Relaxed structures: Fm-3m YSe(100) on Pm-3m TaIr3(100)

1 cell of YSe(100) on 1 of TaIr3(100), with [01-1] along [010]; the film is strained by −4.3% and −4.3% in the plane and +0.5% along its normal. The learned potential PET-MAD placed the film on the substrate, for up to three pairs of terminations. DFT then relaxed up to 6 Å on each side of the interface, with the rest of the substrate held and the rest of the film rigid, and the same atoms of each slab alone.

The interface (9 Ir, 5 Se, 3 Ta and 5 Y atoms), relaxed in r2SCAN+rVV10:
22
Lattice="3.886 0 0 0 3.886 0 0 0 38.4" pbc="T T F"
Ir 1.945 1.939 6.771
Ta 0.005 3.884 6.776
Ir 0.002 1.939 8.654
Ir 1.945 3.885 8.655
Ir 1.942 1.942 10.616
Ta 0.001 3.885 10.662
Ir 0 1.942 12.554
Ir 1.943 3.885 12.554
Ir 1.943 1.942 14.538
Ta 0 3.885 14.54
Ir 0 1.942 16.367
Ir 1.943 3.885 16.367
Y 3.885 0 18.587
Se 1.941 1.944 19.756
Se 3.883 0.002 22.583
Y 1.94 1.944 22.576
Y 3.883 0.002 25.509
Se 1.94 1.945 25.509
Se 3.881 3.882 28.297
Y 1.939 1.937 28.551
Y 3.881 3.884 31.049
Se 1.938 1.942 31.578

The strained slab of Fm-3m YSe(100) alone (5 Se and 5 Y atoms), relaxed in r2SCAN+rVV10:
10
Lattice="3.886 0 0 0 3.886 0 0 0 25.6" pbc="T T F"
Se 1.942 1.947 6.502
Y 3.885 0.004 7.182
Y 1.942 1.947 9.495
Se 3.885 0.004 10.009
Y 3.885 0.006 12.811
Se 1.942 1.949 12.811
Se 3.883 3.885 15.598
Y 1.941 1.941 15.853
Y 3.883 0.002 18.351
Se 1.94 1.946 18.88

The interface (9 Ir, 5 Se, 3 Ta and 5 Y atoms), relaxed in r2SCAN+rVV10:
22
Lattice="3.886 0 0 0 3.886 0 0 0 38.4" pbc="T T F"
Ir 0.003 1.944 6.956
Ir 1.947 3.883 6.957
Ta 0.002 0.001 8.743
Ir 1.942 1.941 8.785
Ir 1.943 0 10.757
Ir 0 1.941 10.757
Ir 1.943 1.942 12.682
Ta 0 3.885 12.672
Ir 0 1.942 14.65
Ir 1.943 3.885 14.65
Ir 1.943 1.943 16.479
Ta 0.001 0 16.617
Y 1.944 1.947 19.102
Se 0.001 0.004 19.711
Se 1.944 1.948 22.424
Y 0.001 0.005 22.638
Se 0.001 0.006 25.456
Y 1.944 1.949 25.456
Se 1.942 1.943 28.244
Y 0 3.884 28.498
Y 1.943 1.945 30.996
Se 3.886 0.003 31.526
